Relaxed structures from a DFT study of a free-standing (100) film of 6 cation layers cut from θ (C2/m) Al2O3; indexed on a 11.8 × 2.9 × 5.6 Å cell, 2×1 cell, with 2 H2O taken up on each face per 33 Å² cell

They can include metastable forms, forms that only their symmetry keeps from distorting, and reference structures, such as a clean host or a free molecule. Many lattices were held, and may come from another functional. Learned potentials proposed many of the starting structures, and made any amorphous part.

A film (24 Al, 8 H and 40 O atoms), relaxed in r2SCAN+rVV10:
72
Lattice="5.8074 0 0 0 5.6099 0 0 0 33.9" pbc="T T F"
H 0.285 3.227 7.012
H 2.866 3.454 7.047
H 4.172 2.552 7.329
O 3.127 2.618 7.446
O 5.668 2.52 7.502
H 1.337 1.186 8.249
O 1.487 1.26 9.208
O 1.458 3.857 9.311
O 4.34 1.462 9.403
Al 2.967 2.729 9.412
Al 5.713 2.757 9.354
O 4.334 4.012 9.394
Al 1.452 5.346 10.235
Al 4.348 5.544 10.235
O 0.014 5.513 11.196
O 2.88 5.515 11.207
O 0.014 2.641 11.261
O 2.869 2.634 11.281
Al 4.351 2.67 12.231
Al 1.436 2.663 12.282
O 1.442 4.215 13.102
O 4.349 4.214 13.075
Al 2.895 5.392 13.059
Al 5.8 5.394 13.056
O 1.441 1.143 13.227
O 4.35 1.149 13.201
O 2.901 5.575 14.971
O 5.793 5.575 14.972
Al 1.443 1.322 15.145
Al 4.347 1.324 15.138
O 2.896 2.497 15.108
O 5.798 2.498 15.109
Al 2.895 4.051 15.918
Al 5.798 4.052 15.918
O 1.443 4.104 16.898
O 4.346 4.104 16.898
O 1.443 1.192 17.002
O 4.346 1.193 17.003
Al 2.894 1.246 17.983
Al 5.799 1.245 17.983
O 2.894 2.799 18.792
O 5.799 2.799 18.792
Al 1.443 3.972 18.763
Al 4.347 3.974 18.756
O 2.889 5.331 18.93
O 5.805 5.331 18.928
O 1.441 4.147 20.7
O 4.35 4.154 20.674
O 1.442 1.083 20.826
O 4.349 1.081 20.799
Al 2.895 5.514 20.842
Al 5.798 5.512 20.845
Al 4.355 2.633 21.619
Al 1.44 2.627 21.67
O 2.922 2.661 22.62
O 5.776 2.654 22.64
O 2.911 5.391 22.694
O 5.777 5.392 22.705
Al 1.444 5.361 23.665
Al 4.339 5.558 23.665
O 1.458 1.283 24.507
Al 0.078 2.539 24.546
Al 2.824 2.566 24.489
O 1.452 3.833 24.498
O 4.334 1.437 24.59
O 4.306 4.035 24.692
H 4.455 4.109 25.651
O 0.125 2.775 26.398
O 2.665 2.678 26.455
H 1.62 2.744 26.572
H 2.927 1.843 26.855
H 5.509 2.066 26.888

A film (24 Al, 8 H and 40 O atoms), relaxed in r2SCAN+rVV10:
72
Lattice="5.8074 0 0 0 5.6099 0 0 0 33.5" pbc="T T F"
H 0.817 2.133 7.007
H 3.714 3.231 6.991
O 3.058 2.539 7.168
O 0.156 2.823 7.172
H 3.628 1.759 7.323
H 0.722 3.607 7.321
O 1.454 1.427 9.11
O 4.362 1.395 9.093
O 1.459 3.946 9.12
O 4.357 3.914 9.138
Al 2.889 2.684 9.277
Al 5.793 2.654 9.276
Al 1.457 5.496 9.991
Al 4.361 5.469 9.992
O 0.005 5.502 10.984
O 2.909 5.504 10.985
O 2.902 2.645 11.123
O 5.806 2.642 11.123
Al 1.451 2.676 12.104
Al 4.354 2.676 12.103
Al 0.002 5.401 12.85
Al 2.906 5.401 12.85
O 1.454 4.227 12.912
O 4.358 4.227 12.91
O 1.454 1.142 13.024
O 4.357 1.143 13.024
O 0.002 5.578 14.781
O 2.906 5.578 14.781
O 0.002 2.495 14.909
O 2.906 2.495 14.909
Al 1.454 1.315 14.954
Al 4.358 1.315 14.954
Al 0.002 4.05 15.717
Al 2.906 4.05 15.717
O 1.454 4.099 16.699
O 4.358 4.099 16.699
O 1.454 1.194 16.814
O 4.358 1.194 16.814
Al 0.003 1.244 17.796
Al 2.906 1.244 17.796
O 0.003 2.799 18.605
O 2.906 2.799 18.605
Al 1.455 3.979 18.56
Al 4.358 3.979 18.559
O 0.003 5.325 18.733
O 2.906 5.325 18.733
O 1.455 4.151 20.49
O 4.359 4.151 20.49
O 1.455 1.066 20.604
O 4.359 1.066 20.602
Al 0.003 5.502 20.664
Al 2.907 5.501 20.664
Al 1.458 2.618 21.41
Al 4.362 2.617 21.41
O 2.91 2.648 22.39
O 0.006 2.65 22.39
O 0 5.4 22.53
O 2.904 5.398 22.53
Al 1.451 5.432 23.522
Al 4.355 5.407 23.523
Al 0.02 2.637 24.237
Al 2.923 2.609 24.236
O 4.354 1.347 24.394
O 1.455 1.377 24.376
O 1.45 3.896 24.42
O 4.359 3.865 24.405
H 5.079 1.704 26.204
H 2.185 3.526 26.199
O 5.657 2.481 26.34
O 2.753 2.743 26.344
H 2.094 2.051 26.509
H 5.008 3.185 26.496

A film (24 Al, 8 H and 40 O atoms), relaxed in r2SCAN+rVV10:
72
Lattice="5.8074 0 0 0 5.6099 0 0 0 33.9" pbc="T T F"
H 3.198 3.234 7.025
H 5.779 3.46 7.059
H 1.278 2.558 7.341
O 2.774 2.526 7.514
O 0.233 2.624 7.459
H 4.251 1.193 8.262
O 4.4 1.267 9.221
O 4.372 3.864 9.323
O 1.446 1.468 9.415
Al 0.073 2.735 9.425
Al 2.82 2.763 9.366
O 1.44 4.018 9.406
Al 4.366 5.353 10.248
Al 1.454 5.55 10.248
O 2.928 5.519 11.208
O 5.794 5.521 11.219
O 2.929 2.647 11.273
O 5.783 2.64 11.293
Al 1.458 2.675 12.243
Al 4.35 2.668 12.295
O 1.456 4.219 13.087
O 4.356 4.22 13.114
Al 0.002 5.397 13.072
Al 2.907 5.399 13.068
O 4.355 1.148 13.24
O 1.457 1.155 13.213
O 0.008 5.58 14.984
O 2.9 5.58 14.985
O 0.002 2.502 15.122
O 2.905 2.503 15.122
Al 1.454 1.329 15.151
Al 4.357 1.327 15.158
Al 0.003 4.055 15.931
Al 2.905 4.057 15.931
O 1.454 4.108 16.913
O 4.357 4.11 16.91
O 1.454 1.198 17.015
O 4.357 1.197 17.016
Al 0.003 1.249 17.996
Al 2.905 1.251 17.996
O 0 2.803 18.804
O 2.907 2.805 18.806
Al 1.452 3.976 18.773
Al 4.359 3.98 18.774
O 0 5.337 18.943
O 2.907 5.338 18.944
O 1.45 4.155 20.698
O 4.363 4.155 20.701
O 1.45 1.093 20.816
O 4.36 1.082 20.848
Al 0.007 5.515 20.863
Al 2.897 5.52 20.854
Al 1.456 2.634 21.66
Al 4.373 2.64 21.663
O 2.915 2.68 22.635
O 0.01 2.663 22.659
O 0.007 5.392 22.729
O 2.88 5.396 22.699
Al 4.335 5.568 23.626
Al 1.455 5.345 23.732
O 4.364 1.458 24.498
Al 2.859 2.592 24.508
O 1.501 1.271 24.606
Al 0.111 2.486 24.569
O 1.442 3.815 24.59
O 4.2 4.098 24.668
H 4.57 4.099 25.575
O 5.543 2.761 26.373
O 3.019 2.534 26.504
H 4.022 2.513 26.687
H 2.652 1.68 26.76
H 0.435 3.184 26.875
